Relaxed crystal structures

H2S (Pbcm), relaxed in r2SCAN+D4:
{"group": "Pbcm", "cell": {"a": 4.048, "b": 13.035, "c": 6.557}, "sites": [["H", "4d", 0.1859, 0.2188, 0.25], ["H", "4d", 0.2017, 0.0672, 0.25], ["H", "8e", 0.3154, 0.6244, 0.5997], ["S", "4d", 0.0339, 0.6406, 0.25], ["S", "4d", 0.4635, 0.3937, 0.25]]}

C3H6S3 (Pmn21), relaxed in r2SCAN+D4:
{"group": "Pmn2_1", "cell": {"a": 7.659, "b": 6.862, "c": 5.188}, "sites": [["S", "2a", 0, 0.5012, 0.17], ["S", "4b", 0.2, 0.1741, 0.8983], ["C", "2a", 0, 0.0367, 0.9307], ["C", "4b", 0.1789, 0.3296, 0.1779], ["H", "2a", 0, 0.9599, 0.1148], ["H", "2a", 0, 0.9307, 0.7743], ["H", "4b", 0.1692, 0.2404, 0.3518], ["H", "4b", 0.2983, 0.4158, 0.1877]]}

H2S2 (P21), relaxed in r2SCAN+D4:
{"group": "P2_1", "cell": {"a": 3.934, "b": 4.872, "c": 6.842, "beta": 98.48}, "sites": [["S", "2a", 0.3859, 0, 0.1539], ["S", "2a", 0.1933, 0.2647, 0.3447], ["H", "2a", 0.1087, 0.8341, 0.112], ["H", "2a", 0.324, 0.1388, 0.5159]]}

HSBr (P21), relaxed in r2SCAN+D4:
{"group": "P2_1", "cell": {"a": 4.241, "b": 3.989, "c": 7.33, "beta": 95.47}, "sites": [["S", "2a", 0.348, 0, 0.1049], ["Br", "2a", 0.1524, 0.2755, 0.341], ["H", "2a", 0.6147, 0.9167, 0.2091]]}

HSI (P21), relaxed in r2SCAN+D4:
{"group": "P2_1", "cell": {"a": 4.345, "b": 4.336, "c": 7.9, "beta": 94.13}, "sites": [["S", "2a", 0.3211, 0, 0.1045], ["I", "2a", 0.1319, 0.2773, 0.3458], ["H", "2a", 0.578, 0.9016, 0.1934]]}

HSI (P21), relaxed in r2SCAN+rVV10:
{"group": "P2_1", "cell": {"a": 4.277, "b": 4.288, "c": 7.864, "beta": 94.78}, "sites": [["S", "2a", 0.3207, 0, 0.1035], ["I", "2a", 0.1326, 0.2828, 0.346], ["H", "2a", 0.5801, 0.896, 0.195]]}

HSBr (P-1), relaxed in r2SCAN+D4:
{"group": "P-1", "cell": {"a": 4.101, "b": 4.751, "c": 6.603, "alpha": 102.49, "beta": 84.61, "gamma": 94.7}, "sites": [["H", "2i", 0.0847, 0.1317, 0.2588], ["S", "2i", 0.1041, 0.8988, 0.0996], ["Br", "2i", 0.3384, 0.3803, 0.6346]]}

HSBr (P21), relaxed in r2SCAN+D4:
{"group": "P2_1", "cell": {"a": 4.277, "b": 8.683, "c": 4.04, "beta": 123.71}, "sites": [["S", "2a", 0.611, 0, -0.0614], ["Br", "2a", 0.905, 0.2224, 0.0088], ["H", "2a", 0.7824, 0.9749, 0.332]]}

C4H6S4 (P-1), relaxed in r2SCAN+D4:
{"group": "P-1", "cell": {"a": 3.905, "b": 6.625, "c": 8.135, "alpha": 69.25, "beta": 85.42, "gamma": 68.83}, "sites": [["C", "2i", 0.927, -0.0022, 0.0883], ["C", "2i", 0.6956, 0.7891, 0.4059], ["S", "2i", 0.8249, 0.2218, 0.1508], ["S", "2i", 0.8771, 0.737, 0.2095], ["H", "2i", 0.6418, 0.6349, 0.4888], ["H", "2i", -0.1078, 0.817, 0.4753], ["H", "2i", 0.442, 0.9393, 0.3734]]}

C4H6S6 (C2), relaxed in r2SCAN+D4:
{"group": "C2", "cell": {"a": 11.784, "b": 4.76, "c": 9.792, "beta": 108.78}, "sites": [["S", "4c", 0.0706, 0, 0.9584], ["S", "4c", 0.8915, 0.3956, 0.7731], ["S", "4c", 0.1354, 0.2976, 0.7412], ["C", "4c", 0.0315, 0.2449, 0.8169], ["C", "4c", 0.8929, 0.6155, 0.6245], ["H", "4c", 0.8074, 0.7258, 0.5919], ["H", "4c", 0.9668, 0.7645, 0.6588], ["H", "4c", 0.9017, 0.4888, 0.5359]]}

C3H6S4 (P1), relaxed in r2SCAN+D4:
{"group": "P1", "cell": {"a": 5.193, "b": 7.509, "c": 5.812, "alpha": 102.51, "beta": 86.75, "gamma": 57.43}, "sites": [["S", "1a", 0.954, 0.174, 0.038], ["S", "1a", 0.0662, 0.8633, 1.015], ["S", "1a", 0.3284, 1.0473, 0.4082], ["S", "1a", 0.0723, 0.4842, 0.3003], ["C", "1a", 0.1252, 0.2422, 0.2615], ["C", "1a", 0.4701, 0.1761, 0.609], ["C", "1a", 0.4501, 0.6872, 0.8171], ["H", "1a", 0.6222, 1.0524, 0.6945], ["H", "1a", 0.6019, 0.218, 0.5072], ["H", "1a", 0.2769, 0.3229, 0.7447], ["H", "1a", 0.5365, 0.5203, 0.8227], ["H", "1a", 0.6061, 0.7303, 0.8857], ["H", "1a", 0.4339, 0.6961, 0.6338]]}
